Relaxed structures: R-3m GeSb2Te4(0001) on P42/nmc HfO2(100)

5 cells of GeSb2Te4(0001) on 4 of HfO2(100), with [10-10] along [010]; the film is strained by −3.2% and −3.4% in the plane and +3.5% along its normal. The learned potential PET-MAD placed the film on the substrate, for up to three pairs of terminations. DFT then relaxed up to 6 Å on each side of the interface, with the rest of the substrate held and the rest of the film rigid, and the same atoms of each slab alone.

The interface (10 Ge, 44 Hf, 88 O, 20 Sb and 40 Te atoms), relaxed in r2SCAN+rVV10:
202
Lattice="-7.1284 0 0 -3.5642 -10.3046 0 0 0 60.48" pbc="T T F"
O -8.911 -9.394 7.117
O -5.346 -9.394 7.117
O -5.346 -4.242 7.117
O -1.782 -4.242 7.117
O -8.912 -6.962 7.182
O -5.348 -6.962 7.182
O -5.348 -1.81 7.182
O -1.783 -1.81 7.182
Hf -7.129 -8.258 7.457
Hf -3.565 -8.258 7.457
Hf -7.129 -3.106 7.457
Hf -3.565 -3.106 7.457
Hf -8.91 -5.628 8.721
Hf -5.346 -5.628 8.721
Hf -5.346 -0.476 8.721
Hf -1.782 -0.476 8.721
O -7.127 -9.611 8.969
O -3.563 -9.611 8.969
O -7.129 -6.992 9.016
O -3.565 -6.992 9.016
O -7.127 -4.459 8.969
O -3.563 -4.459 8.969
O -7.129 -1.839 9.016
O -3.565 -1.839 9.016
O -8.912 -6.169 10.782
O -5.348 -6.169 10.782
O -5.348 -1.017 10.782
O -1.784 -1.017 10.782
O -8.91 -8.737 10.938
O -5.346 -8.737 10.938
Hf -7.126 -7.782 10.948
Hf -3.562 -7.782 10.948
O -5.346 -3.585 10.938
O -1.782 -3.585 10.938
Hf -7.126 -2.63 10.948
Hf -3.562 -2.63 10.948
O -7.128 -9.266 12.621
O -3.564 -9.266 12.621
O -7.128 -6.69 12.621
O -3.564 -6.69 12.621
Hf -5.346 -5.152 12.621
Hf -1.782 -5.152 12.621
O -7.128 -4.114 12.621
O -3.564 -4.114 12.621
O -7.129 -1.538 12.621
O -3.564 -1.538 12.621
Hf -5.346 0 12.621
Hf -1.782 0 12.621
O -8.911 -8.767 14.403
O -5.346 -8.767 14.403
Hf -7.128 -7.729 14.403
Hf -3.564 -7.729 14.403
O -8.911 -6.191 14.403
O -5.346 -6.191 14.403
O -5.346 -3.615 14.403
O -1.782 -3.615 14.403
Hf -7.128 -2.576 14.403
Hf -3.564 -2.576 14.403
O -5.346 -1.038 14.403
O -1.782 -1.038 14.403
O -7.128 -9.266 16.185
O -3.564 -9.266 16.185
O -7.128 -6.69 16.185
O -3.564 -6.69 16.185
Hf -5.346 -5.152 16.185
Hf -1.782 -5.152 16.185
O -7.128 -4.114 16.185
O -3.564 -4.114 16.185
O -7.129 -1.538 16.185
O -3.564 -1.538 16.185
Hf -5.346 0 16.185
Hf -1.782 0 16.185
O -8.911 -8.767 17.968
O -5.346 -8.767 17.968
Hf -7.128 -7.729 17.968
Hf -3.564 -7.729 17.968
O -8.911 -6.191 17.968
O -5.346 -6.191 17.968
O -5.346 -3.615 17.968
O -1.782 -3.615 17.968
Hf -7.128 -2.576 17.968
Hf -3.564 -2.576 17.968
O -5.346 -1.038 17.968
O -1.782 -1.038 17.968
O -7.128 -9.266 19.75
O -3.564 -9.266 19.75
O -7.128 -6.69 19.75
O -3.564 -6.69 19.75
Hf -5.346 -5.152 19.75
Hf -1.782 -5.152 19.75
O -7.128 -4.114 19.75
O -3.564 -4.114 19.75
O -7.129 -1.538 19.75
O -3.564 -1.538 19.75
Hf -5.346 0 19.75
Hf -1.782 0 19.75
O -8.91 -8.738 21.439
O -5.346 -8.738 21.437
Hf -7.128 -7.779 21.438
Hf -3.564 -7.781 21.433
O -5.348 -3.585 21.439
O -1.78 -3.586 21.44
Hf -7.128 -2.628 21.433
Hf -3.564 -2.628 21.44
O -8.91 -6.171 21.58
O -5.348 -6.17 21.58
O -5.34 -1.019 21.579
O -1.79 -1.019 21.58
O -3.566 -6.939 23.345
O -7.129 -1.784 23.338
O -7.128 -9.559 23.376
O -3.566 -9.552 23.372
O -7.127 -6.935 23.351
O -7.128 -4.403 23.396
O -3.565 -4.403 23.36
O -3.564 -1.787 23.362
Hf -8.913 -5.573 23.613
Hf -5.345 -5.574 23.616
Hf -5.349 -0.424 23.613
Hf -1.781 -0.424 23.614
Hf -7.129 -8.205 24.912
Hf -3.563 -8.205 24.901
Hf -3.562 -3.063 24.914
Hf -7.127 -3.04 24.915
O -8.912 -9.344 25.21
O -5.346 -9.344 25.215
O -8.921 -6.9 25.166
O -5.338 -6.899 25.171
O -5.319 -4.193 25.219
O -1.809 -4.194 25.216
O -5.38 -1.744 25.17
O -1.749 -1.745 25.172
Te -3.614 -10.14 27.962
Te -3.615 -6.022 27.951
Te -7.172 -3.932 28.028
Te -3.606 -1.925 27.996
Te -7.188 -8.078 28.065
Sb -4.789 -8.082 29.733
Sb -4.809 -3.963 29.741
Sb -1.263 -1.896 29.749
Sb -8.44 -10.15 29.757
Sb -8.451 -6.016 29.764
Te -5.978 -10.132 31.849
Te -9.532 -8.083 31.787
Te -5.977 -6.024 31.849
Te -2.409 -3.951 31.822
Te -5.976 -1.903 31.826
Ge -3.6 -10.145 33.544
Ge -7.165 -8.085 33.544
Ge -3.6 -6.024 33.544
Ge -7.165 -3.963 33.544
Ge -3.6 -1.902 33.544
Te -8.352 -10.142 35.286
Te -4.788 -8.081 35.286
Te -8.352 -6.02 35.286
Te -4.788 -3.96 35.286
Te -1.224 -1.899 35.286
Sb -5.974 -10.145 37.361
Sb -9.538 -8.085 37.361
Sb -5.974 -6.024 37.361
Sb -2.41 -3.963 37.361
Sb -5.974 -1.902 37.361
Te -3.597 -10.142 39.122
Te -7.161 -8.082 39.122
Te -3.597 -6.021 39.122
Te -7.161 -3.96 39.122
Te -3.597 -1.899 39.122
Te -8.356 -10.143 42.191
Te -4.792 -8.082 42.191
Te -8.356 -6.021 42.191
Te -4.792 -3.96 42.191
Te -1.228 -1.899 42.191
Sb -5.978 -10.143 43.953
Sb -9.542 -8.082 43.953
Sb -5.978 -6.021 43.953
Sb -2.414 -3.96 43.953
Sb -5.978 -1.899 43.953
Te -3.603 -10.143 46.03
Te -7.167 -8.082 46.03
Te -3.603 -6.021 46.03
Te -7.167 -3.96 46.03
Te -3.603 -1.899 46.03
Ge -8.353 -10.145 47.774
Ge -4.789 -8.085 47.774
Ge -8.353 -6.024 47.774
Ge -4.789 -3.963 47.774
Ge -1.224 -1.902 47.774
Te -5.976 -10.14 49.482
Te -9.54 -8.079 49.482
Te -5.976 -6.018 49.482
Te -2.411 -3.957 49.482
Te -5.976 -1.897 49.482
Sb -3.592 -10.144 51.56
Sb -7.156 -8.083 51.56
Sb -3.592 -6.022 51.56
Sb -7.156 -3.961 51.56
Sb -3.592 -1.9 51.56
Te -8.346 -10.142 53.319
Te -4.782 -8.081 53.319
Te -8.346 -6.02 53.319
Te -4.782 -3.959 53.319
Te -1.218 -1.898 53.319

The strained slab of R-3m GeSb2Te4(0001) alone (10 Ge, 20 Sb and 40 Te atoms), relaxed in r2SCAN+rVV10:
70
Lattice="-7.1284 0 0 -3.5642 -10.3046 0 0 0 38.4" pbc="T T F"
Te -3.615 -10.142 6.537
Te -7.179 -8.081 6.537
Te -3.615 -6.02 6.537
Te -7.179 -3.959 6.537
Te -3.615 -1.898 6.537
Sb -8.362 -10.139 8.298
Sb -4.798 -8.079 8.298
Sb -8.362 -6.018 8.298
Sb -4.798 -3.957 8.298
Sb -1.234 -1.896 8.298
Te -5.989 -10.14 10.377
Te -9.553 -8.079 10.377
Te -5.989 -6.018 10.377
Te -2.425 -3.957 10.377
Te -5.989 -1.896 10.377
Ge -3.61 -10.144 12.088
Ge -7.175 -8.083 12.088
Ge -3.61 -6.022 12.088
Ge -7.175 -3.961 12.088
Ge -3.61 -1.9 12.088
Te -8.362 -10.141 13.83
Te -4.798 -8.08 13.83
Te -8.362 -6.019 13.83
Te -4.798 -3.958 13.83
Te -1.234 -1.897 13.83
Sb -5.984 -10.144 15.905
Sb -9.548 -8.083 15.905
Sb -5.984 -6.022 15.905
Sb -2.42 -3.961 15.905
Sb -5.984 -1.9 15.905
Te -3.607 -10.141 17.666
Te -7.171 -8.08 17.666
Te -3.607 -6.019 17.666
Te -7.171 -3.958 17.666
Te -3.607 -1.897 17.666
Te -8.366 -10.142 20.735
Te -4.802 -8.081 20.735
Te -8.366 -6.02 20.735
Te -4.802 -3.959 20.735
Te -1.238 -1.898 20.735
Sb -5.988 -10.142 22.497
Sb -9.552 -8.081 22.497
Sb -5.988 -6.02 22.497
Sb -2.424 -3.959 22.497
Sb -5.988 -1.898 22.497
Te -3.613 -10.142 24.574
Te -7.177 -8.081 24.574
Te -3.613 -6.02 24.574
Te -7.177 -3.959 24.574
Te -3.613 -1.898 24.574
Ge -8.363 -10.144 26.318
Ge -4.798 -8.083 26.318
Ge -8.363 -6.022 26.318
Ge -4.798 -3.961 26.318
Ge -1.234 -1.9 26.318
Te -5.986 -10.139 28.026
Te -9.55 -8.078 28.026
Te -5.986 -6.017 28.026
Te -2.421 -3.956 28.026
Te -5.986 -1.895 28.026
Sb -3.602 -10.143 30.103
Sb -7.166 -8.082 30.103
Sb -3.602 -6.021 30.103
Sb -7.166 -3.96 30.103
Sb -3.602 -1.899 30.103
Te -8.356 -10.141 31.863
Te -4.792 -8.08 31.863
Te -8.356 -6.019 31.863
Te -4.792 -3.958 31.863
Te -1.228 -1.897 31.863
